Relaxed surfaces of NaCaPt6Au2B2 (P6/mmm)

Miller indices refer to the conventional cell with roughly a = 5.5 Å, c = 7.6 Å. A slab's termination, or an adsorbate's site, needn't be the most stable one. Unless it was free, the lattice is the bulk crystal's, which may come from another functional.

A (0001) slab (4 Au, 4 B, 2 Ca, 2 Na and 12 Pt atoms), relaxed in r2SCAN with the first 9 atoms held:
24
Lattice="5.5135 0 0 -2.7568 4.7748 0 0 0 27.8342" pbc="T T F"
Na 0 0 12.761
Au 2.757 1.592 12.761
Au 0 3.183 12.761
Pt 2.757 0 15.073
Pt -1.378 2.387 15.073
Pt 1.378 2.387 15.073
Ca 0 0 16.543
B 2.757 1.592 16.543
B 0 3.183 16.543
Pt 2.757 0 7.505
Pt -1.378 2.387 7.505
Pt 1.378 2.387 7.505
Ca 0 0 8.868
B 2.757 1.592 8.943
B 0 3.183 8.943
Pt 2.757 0 10.474
Pt -1.378 2.387 10.474
Pt 1.378 2.387 10.474
Pt 2.757 0 18
Pt -1.378 2.387 18
Pt 1.378 2.387 18
Na 0 0 20.094
Au 2.757 1.592 20.315
Au 0 3.183 20.315

A (0001) slab (8 Au, 8 B, 4 Ca, 4 Na and 24 Pt atoms), relaxed in r2SCAN:
48
Lattice="5.5135 0 0 0 9.5497 0 0 0 30.1457" pbc="T T F"
Au 0 6.909 7.522
Au 2.757 7.515 7.552
Na 0 0.265 7.907
Pt 2.757 0.003 9.772
Pt 1.373 2.349 9.79
Pt 4.141 2.349 9.79
Pt 0 4.73 9.796
Pt 1.367 7.168 9.891
Pt 4.146 7.168 9.891
B 2.757 1.565 11.238
B 0 3.155 11.24
Ca 2.757 4.723 11.178
B 0 6.269 11.3
B 2.757 7.998 11.305
Ca 0 0.038 11.365
Pt 1.381 7.135 12.728
Pt 4.133 7.135 12.728
Pt 2.757 0.005 12.796
Pt 1.386 2.391 12.784
Pt 4.128 2.391 12.784
Pt 0 4.74 12.809
Na 2.757 4.76 14.971
Au 2.757 7.883 15.047
Au 2.757 1.632 15.091
Au 0 3.108 15.098
Au 0 6.406 15.055
Na 0 9.535 15.175
Pt 0 4.78 17.35
Pt 2.757 9.515 17.336
Pt 1.376 2.36 17.418
Pt 4.138 2.36 17.418
Pt 1.371 7.165 17.362
Pt 4.143 7.165 17.362
B 2.757 1.494 18.846
B 0 3.223 18.841
Ca 2.757 4.813 18.781
B 0 6.34 18.908
B 2.757 7.93 18.905
Ca 0 9.497 18.967
Pt 1.39 2.393 20.254
Pt 4.124 2.393 20.254
Pt 2.757 9.505 20.35
Pt 0 4.778 20.374
Pt 1.384 7.124 20.355
Pt 4.13 7.124 20.355
Na 2.757 5.04 22.239
Au 2.757 2.134 22.624
Au 0 2.74 22.594

A (10-10) slab (6 Au, 6 B, 3 Ca, 3 Na and 18 Pt atoms), relaxed in r2SCAN with the first 12 atoms held:
36
Lattice="5.5135 0 0 0 7.5628 0 0 0 27.7529" pbc="T T F"
Na 2.757 0 12.285
Pt 0 2.312 12.285
Ca 2.757 3.781 12.285
Pt 0 5.251 12.285
Au 0 0 13.876
B 0 3.781 13.876
Pt 1.378 2.312 14.672
Pt 4.135 2.312 14.672
Pt 1.378 5.251 14.672
Pt 4.135 5.251 14.672
Au 2.757 0 15.468
B 2.757 3.781 15.468
Pt 2.757 2.411 7.506
Pt 2.757 5.152 7.506
Ca 0 3.781 7.6
Na 0 0 7.829
Au 2.757 0 8.868
B 2.757 3.781 9.058
Pt 1.378 2.282 9.91
Pt 4.136 2.282 9.91
Pt 1.378 5.281 9.91
Pt 4.136 5.281 9.91
B 0 3.781 10.675
Au 0 0 10.772
Na 0 0 16.822
Pt 2.757 2.293 17.049
Pt 2.757 5.27 17.049
Ca 0 3.781 17.066
B 2.757 3.781 18.645
Au 2.757 0 18.887
Pt 1.366 2.362 19.456
Pt 4.147 2.362 19.456
Pt 1.366 5.201 19.456
Pt 4.147 5.201 19.456
Au 0 0 19.609
B 0 3.781 20.007

A (10-11) slab (12 Au, 12 B, 6 Ca, 6 Na and 36 Pt atoms), relaxed in r2SCAN:
72
Lattice="9.3593 0 0 -3.248 10.5378 0 0 0 27.1325" pbc="T T F"
Na 5.651 10.387 7.725
B 3.123 3.829 8.32
B 1.525 9.129 8.312
Pt 5.799 0.39 8.493
Pt 4.978 2.918 8.461
Pt 4.125 5.646 8.459
Pt 3.384 8.196 8.494
Pt 1.216 3.221 8.721
Pt -0.406 8.562 8.725
Au 7.685 2.42 8.825
Au 6.09 7.582 8.804
Ca 1.377 6.188 9.394
Ca 3.068 0.945 9.49
Au 6.219 4.787 10.066
Au 4.435 10.036 10.341
Pt 1.817 9.197 10.443
Pt 3.489 3.969 10.456
Pt 0.218 1.509 10.721
Pt -2.235 9.403 10.715
B 1.441 3.315 10.815
Pt -0.559 4.141 10.764
Pt -1.394 6.795 10.759
B -0.232 8.599 10.831
Na 4.449 7.067 11.44
Na 6.06 1.944 11.502
B 1.401 0.426 12.164
B -0.232 5.696 12.233
Pt 2.591 2.232 12.307
Pt 1.769 4.876 12.315
Pt 0.943 7.5 12.331
Pt 0.145 10.14 12.325
Pt 7.128 5.087 12.759
Pt 5.556 10.366 12.807
Au 2.826 9.523 12.999
Au 4.418 4.243 13.053
Ca -0.183 2.833 13.569
Ca -1.826 8.087 13.563
Au 4.524 1.396 14.134
Au 2.933 6.677 14.08
Pt 1.794 0.554 14.326
Pt 0.223 5.833 14.373
Pt 7.206 0.78 14.808
Pt 6.407 3.42 14.801
Pt 5.581 6.044 14.817
Pt 4.76 8.688 14.825
B 7.582 5.224 14.9
B 5.949 10.494 14.968
Na 1.29 8.976 15.63
Na 2.901 3.852 15.693
B 7.583 2.321 16.302
B 5.909 7.605 16.318
Pt 0.226 1.517 16.418
Pt -0.614 4.124 16.374
Pt -1.45 6.779 16.369
Pt -2.226 9.41 16.411
Pt 5.533 1.722 16.689
Pt 3.862 6.951 16.677
Au 2.915 0.883 16.792
Au 1.132 6.133 17.066
Ca 4.283 9.974 17.643
Ca 5.974 4.732 17.739
Au 1.261 3.337 18.328
Au -0.334 8.499 18.308
Pt 7.757 2.358 18.407
Pt 6.134 7.699 18.411
Pt 3.967 2.723 18.638
Pt 1.552 10.53 18.639
Pt 3.225 5.274 18.674
Pt 2.373 8.002 18.672
B 5.825 1.791 18.82
B 4.228 7.091 18.812
Na 1.699 0.533 19.407

A (10-12) slab (8 Au, 8 B, 4 Ca, 4 Na and 24 Pt atoms), relaxed in r2SCAN:
48
Lattice="5.5135 0 0 0 12.1817 0 0 0 26.2178" pbc="T T F"
Pt 2.757 1.668 7.601
B 2.757 3.679 7.833
Au 0 9.582 7.818
Pt 1.327 5.022 8.486
Pt 4.186 5.022 8.486
Ca 0 2.364 8.551
Na 2.757 8.44 8.764
Pt 1.381 11.721 8.953
Pt 4.132 11.721 8.953
Au 0 7.23 9.464
B 2.757 1.056 9.595
Pt 2.757 3.28 9.973
Pt 0 9.857 10.512
B 0 12.041 10.57
Au 2.757 5.965 10.68
Pt 1.369 1.389 11.266
Pt 4.144 1.389 11.266
Na 0 4.685 11.534
Ca 2.757 10.805 11.615
Pt 1.374 7.973 11.967
Pt 4.139 7.973 11.967
B 0 9.535 12.632
Au 2.757 3.409 12.702
Pt 0 11.698 12.719
Au 0 2.239 13.516
Pt 2.757 6.131 13.499
B 2.757 8.294 13.586
Pt 1.382 9.856 14.25
Pt 4.131 9.856 14.25
Ca 0 7.024 14.603
Na 2.757 0.963 14.683
Pt 1.387 4.258 14.952
Pt 4.126 4.258 14.952
Au 0 11.864 15.538
B 2.757 5.788 15.648
Pt 2.757 7.972 15.706
Pt 0 2.367 16.245
B 0 4.591 16.623
Au 2.757 10.599 16.753
Pt 1.376 6.108 17.265
Pt 4.138 6.108 17.265
Na 0 9.389 17.453
Pt 1.429 0.626 17.732
Pt 4.084 0.626 17.732
Ca 2.757 3.283 17.667
B 0 1.968 18.385
Au 2.757 8.247 18.4
Pt 0 3.979 18.617
